Relaxed surfaces of CaMgAl4C4 (P-3m1)

Miller indices refer to the conventional cell with roughly a = 3.4 Å, c = 12.0 Å. A slab's termination, or an adsorbate's site, needn't be the most stable one. Unless it was free, the lattice is the bulk crystal's, which may come from another functional.

A (01-12) slab (16 Al, 16 C, 4 Ca and 4 Mg atoms), relaxed in r2SCAN:
40
Lattice="3.4171 0 0 0 13.4081 0 0 0 24.7432" pbc="T T F"
Al 1.709 3.976 7.739
Al 0 10.373 7.851
Ca 0 0.064 8.124
C 0 4.847 8.212
C 1.709 11.284 8.231
C 1.709 2.08 8.495
Mg 1.709 6.801 8.461
C 0 8.531 8.696
Al 0 2.854 9.206
Al 1.709 9.313 9.368
Al 0 5.293 10.199
Al 1.709 11.812 10.214
C 1.709 6.139 10.872
C 0 12.65 10.893
Ca 1.709 1.282 11.019
Mg 0 7.982 11.116
C 0 3.359 11.178
C 1.709 9.869 11.285
Al 1.709 4.205 11.844
Al 0 10.731 11.895
Al 1.709 6.596 12.849
Al 0 13.122 12.899
C 0 7.458 13.458
C 1.709 0.56 13.566
Mg 1.709 9.345 13.627
Ca 0 2.637 13.724
C 1.709 4.677 13.85
C 0 11.188 13.872
Al 0 5.515 14.529
Al 1.709 12.034 14.544
Al 0 8.014 15.376
Al 1.709 1.065 15.537
C 1.709 8.796 16.047
C 0 1.839 16.248
Mg 0 10.526 16.283
C 0 6.043 16.513
C 1.709 12.48 16.531
Ca 1.709 3.855 16.619
Al 1.709 6.954 16.892
Al 0 13.351 17.004

A (01-12) slab with H added as an adsorbate (32 Al, 32 C, 8 Ca, 1 H and 8 Mg atoms, net moment 1 μB), relaxed in r2SCAN with the first 40 atoms held:
81
Lattice="6.8343 0 0 0 13.4081 0 0 0 24.7432" pbc="T T F"
Al 1.709 3.976 6.489
Al 5.126 3.976 6.489
Al 0 10.373 6.601
Al 3.417 10.373 6.601
Ca 0 0.064 6.874
Ca 3.417 0.064 6.874
C 0 4.847 6.962
C 3.417 4.847 6.962
C 1.709 11.284 6.981
C 5.126 11.284 6.981
C 1.709 2.08 7.245
C 5.126 2.08 7.245
Mg 1.709 6.801 7.211
Mg 5.126 6.801 7.211
C 0 8.531 7.446
C 3.417 8.531 7.446
Al 0 2.854 7.956
Al 3.417 2.854 7.956
Al 1.709 9.313 8.118
Al 5.126 9.313 8.118
Al 0 5.293 8.949
Al 3.417 5.293 8.949
Al 1.709 11.812 8.964
Al 5.126 11.812 8.964
C 1.709 6.139 9.622
C 5.126 6.139 9.622
C 0 12.65 9.643
C 3.417 12.65 9.643
Ca 1.709 1.282 9.769
Ca 5.126 1.282 9.769
C 0 3.359 9.928
C 3.417 3.359 9.928
Mg 0 7.982 9.866
Mg 3.417 7.982 9.866
C 1.709 9.869 10.035
C 5.126 9.869 10.035
Al 1.709 4.205 10.594
Al 5.126 4.205 10.594
Al 0 10.731 10.645
Al 3.417 10.731 10.645
Al 1.709 6.593 11.62
Al 5.126 6.59 11.612
Al 3.429 13.131 11.636
Al 6.822 13.13 11.637
C 3.431 7.47 12.247
C 6.82 7.469 12.246
C 1.708 0.563 12.301
C 5.125 0.563 12.312
Mg 1.709 9.303 12.399
Mg 5.126 9.337 12.39
Ca 0 2.642 12.47
Ca 3.417 2.642 12.471
C 1.709 4.668 12.583
C 5.125 4.666 12.591
C 0.001 11.194 12.618
C 3.415 11.194 12.617
Al 1.708 12.071 13.231
Al 0 5.493 13.284
Al 3.417 5.493 13.285
Al 5.125 12.028 13.298
Al 3.426 7.934 14.205
Al 6.825 7.933 14.205
Al 1.708 1.065 14.281
Al 5.125 1.063 14.283
C 1.708 8.774 14.839
C 5.125 8.812 14.81
Mg 0.152 10.575 14.946
Mg 3.265 10.576 14.947
C 0.001 1.824 14.997
C 3.415 1.824 14.997
C 0.001 6.024 15.238
C 3.415 6.024 15.238
C 1.708 12.459 15.246
C 5.125 12.462 15.281
Ca 1.708 3.855 15.379
Ca 5.126 3.851 15.391
Al 1.709 6.898 15.688
Al 3.418 13.342 15.747
Al 6.832 13.342 15.747
H 5.127 9.331 15.788
Al 5.125 6.845 15.972

A (01-12) slab with H added as an adsorbate (32 Al, 32 C, 8 Ca, 1 H and 8 Mg atoms, net moment 1 μB), relaxed in r2SCAN with the first 40 atoms held:
81
Lattice="6.8343 0 0 0 13.4081 0 0 0 24.7432" pbc="T T F"
Al 1.709 3.976 6.489
Al 5.126 3.976 6.489
Al 0 10.373 6.601
Al 3.417 10.373 6.601
Ca 0 0.064 6.874
Ca 3.417 0.064 6.874
C 0 4.847 6.962
C 3.417 4.847 6.962
C 1.709 11.284 6.981
C 5.126 11.284 6.981
C 1.709 2.08 7.245
C 5.126 2.08 7.245
Mg 1.709 6.801 7.211
Mg 5.126 6.801 7.211
C 0 8.531 7.446
C 3.417 8.531 7.446
Al 0 2.854 7.956
Al 3.417 2.854 7.956
Al 1.709 9.313 8.118
Al 5.126 9.313 8.118
Al 0 5.293 8.949
Al 3.417 5.293 8.949
Al 1.709 11.812 8.964
Al 5.126 11.812 8.964
C 1.709 6.139 9.622
C 5.126 6.139 9.622
C 0 12.65 9.643
C 3.417 12.65 9.643
Ca 1.709 1.282 9.769
Ca 5.126 1.282 9.769
C 0 3.359 9.928
C 3.417 3.359 9.928
Mg 0 7.982 9.866
Mg 3.417 7.982 9.866
C 1.709 9.869 10.035
C 5.126 9.869 10.035
Al 1.709 4.205 10.594
Al 5.126 4.205 10.594
Al 0 10.731 10.645
Al 3.417 10.731 10.645
Al 1.706 6.6 11.589
Al 5.128 6.6 11.589
Al 0 13.118 11.658
Al 3.417 13.121 11.67
C 0 7.456 12.199
C 3.417 7.458 12.198
C 1.694 0.563 12.353
C 5.141 0.563 12.353
Mg 1.709 9.353 12.37
Mg 5.126 9.353 12.37
Ca 0 2.629 12.476
Ca 3.417 2.605 12.506
C 1.71 4.68 12.599
C 5.124 4.68 12.599
C 0 11.175 12.616
C 3.417 11.182 12.611
Al 3.417 5.534 13.248
Al 0 5.52 13.265
Al 1.707 12.021 13.298
Al 5.127 12.021 13.298
Al 0 8.014 14.111
Al 3.417 8.021 14.112
Al 1.688 1.005 14.361
Al 5.146 1.005 14.361
C 1.708 8.797 14.781
C 5.126 8.797 14.781
C 3.417 1.804 15.036
C 0 1.946 14.96
Mg 0 10.517 15.009
Mg 3.417 10.532 15.036
C 3.417 6.05 15.244
Ca 1.746 3.926 15.299
Ca 5.088 3.926 15.299
C 0 6.047 15.254
C 1.704 12.453 15.269
C 5.13 12.453 15.269
Al 1.708 6.971 15.636
Al 5.126 6.971 15.636
Al 3.417 13.305 15.79
H 0 2.219 16.04
Al 0 13.153 16.097

A (01-12) slab with H added as an adsorbate (32 Al, 32 C, 8 Ca, 1 H and 8 Mg atoms), relaxed in r2SCAN with the first 40 atoms held:
81
Lattice="6.8343 0 0 0 13.4081 0 0 0 24.7432" pbc="T T F"
Al 1.709 3.976 6.489
Al 5.126 3.976 6.489
Al 0 10.373 6.601
Al 3.417 10.373 6.601
Ca 0 0.064 6.874
Ca 3.417 0.064 6.874
C 0 4.847 6.962
C 3.417 4.847 6.962
C 1.709 11.284 6.981
C 5.126 11.284 6.981
C 1.709 2.08 7.245
C 5.126 2.08 7.245
Mg 1.709 6.801 7.211
Mg 5.126 6.801 7.211
C 0 8.531 7.446
C 3.417 8.531 7.446
Al 0 2.854 7.956
Al 3.417 2.854 7.956
Al 1.709 9.313 8.118
Al 5.126 9.313 8.118
Al 0 5.293 8.949
Al 3.417 5.293 8.949
Al 1.709 11.812 8.964
Al 5.126 11.812 8.964
C 1.709 6.139 9.622
C 5.126 6.139 9.622
C 0 12.65 9.643
C 3.417 12.65 9.643
Ca 1.709 1.282 9.769
Ca 5.126 1.282 9.769
C 0 3.359 9.928
C 3.417 3.359 9.928
Mg 0 7.982 9.866
Mg 3.417 7.982 9.866
C 1.709 9.869 10.035
C 5.126 9.869 10.035
Al 1.709 4.205 10.594
Al 5.126 4.205 10.594
Al 0 10.731 10.645
Al 3.417 10.731 10.645
Al 1.709 6.601 11.596
Al 5.125 6.599 11.597
Al 0 13.127 11.653
Al 3.417 13.127 11.653
C 0.002 7.464 12.202
C 3.415 7.465 12.203
C 1.709 0.575 12.32
C 5.126 0.572 12.315
Mg 5.125 9.313 12.428
Mg 1.709 9.352 12.418
Ca 0 2.651 12.481
Ca 3.417 2.651 12.481
C 1.709 4.678 12.588
C 5.125 4.676 12.585
C 0.002 11.207 12.618
C 3.415 11.207 12.619
Al 3.42 5.521 13.286
Al 6.831 5.52 13.283
Al 1.709 12.043 13.313
Al 5.126 12.032 13.307
Al 0.057 7.963 14.158
Al 3.361 7.962 14.16
Al 1.709 1.097 14.298
Al 5.126 1.081 14.286
C 5.126 8.788 14.775
C 1.709 8.865 14.779
C 3.422 1.858 15.001
C 6.83 1.857 15.001
Mg 0.011 10.489 15.044
Mg 3.407 10.49 15.042
C 0.022 6.08 15.224
C 3.398 6.082 15.228
C 1.709 12.516 15.287
C 5.126 12.502 15.285
Ca 5.126 3.884 15.394
Ca 1.709 3.964 15.38
Al 5.127 6.948 15.639
Al 3.419 13.368 15.765
Al 6.833 13.368 15.766
Al 1.707 7.049 15.989
H 1.703 7.209 17.589

A (01-12) slab (32 Al, 32 C, 8 Ca and 8 Mg atoms), relaxed in r2SCAN with the first 40 atoms held:
80
Lattice="6.8343 0 0 0 13.4081 0 0 0 24.7432" pbc="T T F"
Al 1.709 3.976 6.489
Al 5.126 3.976 6.489
Al 0 10.373 6.601
Al 3.417 10.373 6.601
Ca 0 0.064 6.874
Ca 3.417 0.064 6.874
C 0 4.847 6.962
C 3.417 4.847 6.962
C 1.709 11.284 6.981
C 5.126 11.284 6.981
C 1.709 2.08 7.245
C 5.126 2.08 7.245
Mg 1.709 6.801 7.211
Mg 5.126 6.801 7.211
C 0 8.531 7.446
C 3.417 8.531 7.446
Al 0 2.854 7.956
Al 3.417 2.854 7.956
Al 1.709 9.313 8.118
Al 5.126 9.313 8.118
Al 0 5.293 8.949
Al 3.417 5.293 8.949
Al 1.709 11.812 8.964
Al 5.126 11.812 8.964
C 1.709 6.139 9.622
C 5.126 6.139 9.622
C 0 12.65 9.643
C 3.417 12.65 9.643
Ca 1.709 1.282 9.769
Ca 5.126 1.282 9.769
C 0 3.359 9.928
C 3.417 3.359 9.928
Mg 0 7.982 9.866
Mg 3.417 7.982 9.866
C 1.709 9.869 10.035
C 5.126 9.869 10.035
Al 1.709 4.205 10.594
Al 5.126 4.205 10.594
Al 0 10.731 10.645
Al 3.417 10.731 10.645
Al 1.709 6.595 11.599
Al 5.126 6.595 11.599
Al 0 13.122 11.649
Al 3.417 13.122 11.649
C 0 7.459 12.209
C 3.417 7.459 12.209
C 1.709 0.561 12.316
C 5.126 0.561 12.316
Mg 1.71 9.344 12.378
Mg 5.125 9.345 12.378
Ca 0 2.637 12.474
Ca 3.417 2.636 12.474
C 1.709 4.676 12.6
C 5.126 4.676 12.6
C 0 11.188 12.623
C 3.417 11.186 12.622
Al 0 5.513 13.28
Al 3.417 5.513 13.28
Al 1.709 12.033 13.295
Al 5.126 12.033 13.295
Al 0 8.012 14.126
Al 3.417 8.011 14.126
Al 1.708 1.065 14.288
Al 5.126 1.065 14.288
C 1.709 8.796 14.799
C 5.125 8.796 14.799
C 0 1.842 15.001
C 3.417 1.842 15
Mg 0 10.524 15.033
Mg 3.417 10.521 15.034
C 0 6.039 15.265
C 3.417 6.041 15.265
C 1.708 12.483 15.281
C 5.126 12.483 15.281
Ca 1.709 3.853 15.372
Ca 5.126 3.853 15.372
Al 1.708 6.952 15.645
Al 5.126 6.952 15.645
Al 0 13.355 15.757
Al 3.417 13.353 15.755

A (01-12) slab (32 Al, 32 C, 8 Ca and 8 Mg atoms), relaxed in HSE06+D4 with the first 40 atoms held:
80
Lattice="6.8343 0 0 0 13.4081 0 0 0 24.7432" pbc="T T F"
Al 1.709 3.976 6.489
Al 5.126 3.976 6.489
Al 0 10.373 6.601
Al 3.417 10.373 6.601
Ca 0 0.064 6.874
Ca 3.417 0.064 6.874
C 0 4.847 6.962
C 3.417 4.847 6.962
C 1.709 11.284 6.981
C 5.126 11.284 6.981
C 1.709 2.08 7.245
C 5.126 2.08 7.245
Mg 1.709 6.801 7.211
Mg 5.126 6.801 7.211
C 0 8.531 7.446
C 3.417 8.531 7.446
Al 0 2.854 7.956
Al 3.417 2.854 7.956
Al 1.709 9.313 8.118
Al 5.126 9.313 8.118
Al 0 5.293 8.949
Al 3.417 5.293 8.949
Al 1.709 11.812 8.964
Al 5.126 11.812 8.964
C 1.709 6.139 9.622
C 5.126 6.139 9.622
C 0 12.65 9.643
C 3.417 12.65 9.643
Ca 1.709 1.282 9.769
Ca 5.126 1.282 9.769
C 0 3.359 9.928
C 3.417 3.359 9.928
Mg 0 7.982 9.866
Mg 3.417 7.982 9.866
C 1.709 9.869 10.035
C 5.126 9.869 10.035
Al 1.709 4.205 10.594
Al 5.126 4.205 10.594
Al 0 10.731 10.645
Al 3.417 10.731 10.645
Al 1.709 6.598 11.574
Al 5.126 6.598 11.574
Al 0 13.126 11.628
Al 3.417 13.126 11.628
C 0 7.457 12.163
C 3.417 7.457 12.163
C 1.709 0.567 12.273
C 5.126 0.567 12.273
Mg 1.709 9.344 12.335
Mg 5.126 9.344 12.335
Ca 0 2.642 12.442
Ca 3.417 2.642 12.442
C 1.709 4.682 12.583
C 5.126 4.682 12.583
C 0 11.2 12.606
C 3.417 11.2 12.606
Al 0 5.523 13.239
Al 3.417 5.523 13.239
Al 1.709 12.043 13.261
Al 5.126 12.043 13.261
Al 0 8.023 14.061
Al 3.417 8.023 14.061
Al 1.709 1.077 14.23
Al 5.126 1.077 14.23
C 1.709 8.797 14.727
C 5.126 8.797 14.727
C 0 1.853 14.932
C 3.417 1.853 14.932
Mg 0 10.523 14.979
Mg 3.417 10.523 14.979
C 0 6.053 15.215
C 3.417 6.053 15.215
C 1.709 12.51 15.239
C 5.126 12.51 15.239
Ca 1.709 3.867 15.302
Ca 5.126 3.867 15.302
Al 1.709 6.961 15.564
Al 5.126 6.961 15.564
Al 0 13.373 15.685
Al 3.417 13.373 15.685

A (01-12) slab with H added as an adsorbate (32 Al, 32 C, 8 Ca, 1 H and 8 Mg atoms, net moment 1 μB), relaxed in HSE06+D4 with the first 40 atoms held:
81
Lattice="6.8343 0 0 0 13.4081 0 0 0 24.7432" pbc="T T F"
Al 1.709 3.976 6.489
Al 5.126 3.976 6.489
Al 0 10.373 6.601
Al 3.417 10.373 6.601
Ca 0 0.064 6.874
Ca 3.417 0.064 6.874
C 0 4.847 6.962
C 3.417 4.847 6.962
C 1.709 11.284 6.981
C 5.126 11.284 6.981
C 1.709 2.08 7.245
C 5.126 2.08 7.245
Mg 1.709 6.801 7.211
Mg 5.126 6.801 7.211
C 0 8.531 7.446
C 3.417 8.531 7.446
Al 0 2.854 7.956
Al 3.417 2.854 7.956
Al 1.709 9.313 8.118
Al 5.126 9.313 8.118
Al 0 5.293 8.949
Al 3.417 5.293 8.949
Al 1.709 11.812 8.964
Al 5.126 11.812 8.964
C 1.709 6.139 9.622
C 5.126 6.139 9.622
C 0 12.65 9.643
C 3.417 12.65 9.643
Ca 1.709 1.282 9.769
Ca 5.126 1.282 9.769
C 0 3.359 9.928
C 3.417 3.359 9.928
Mg 0 7.982 9.866
Mg 3.417 7.982 9.866
C 1.709 9.869 10.035
C 5.126 9.869 10.035
Al 1.709 4.205 10.594
Al 5.126 4.205 10.594
Al 0 10.731 10.645
Al 3.417 10.731 10.645
Al 1.706 6.603 11.565
Al 5.128 6.603 11.565
Al 0 13.12 11.637
Al 3.417 13.123 11.649
C 0 7.454 12.158
C 3.417 7.455 12.155
C 1.693 0.568 12.311
C 5.142 0.568 12.311
Mg 1.704 9.351 12.332
Mg 5.131 9.351 12.332
Ca 0 2.633 12.446
Ca 3.417 2.607 12.475
C 1.71 4.685 12.583
C 5.124 4.685 12.583
C 0 11.183 12.601
C 3.417 11.192 12.594
Al 0 5.528 13.226
Al 3.417 5.542 13.209
Al 1.709 12.027 13.264
Al 5.125 12.027 13.264
Al 0 8.022 14.055
Al 3.417 8.031 14.051
Al 1.685 1.014 14.305
Al 5.149 1.014 14.305
C 1.707 8.797 14.715
C 5.127 8.797 14.715
C 0 1.961 14.901
Mg 0 10.525 14.936
C 3.417 1.81 14.97
Mg 3.417 10.526 15.006
Ca 1.746 3.936 15.233
Ca 5.089 3.936 15.233
C 0 6.058 15.208
C 3.417 6.06 15.197
C 1.702 12.474 15.226
C 5.132 12.473 15.226
Al 1.709 6.974 15.561
Al 5.125 6.974 15.56
Al 3.417 13.321 15.721
H 0 2.205 15.987
Al 0 13.166 16.039
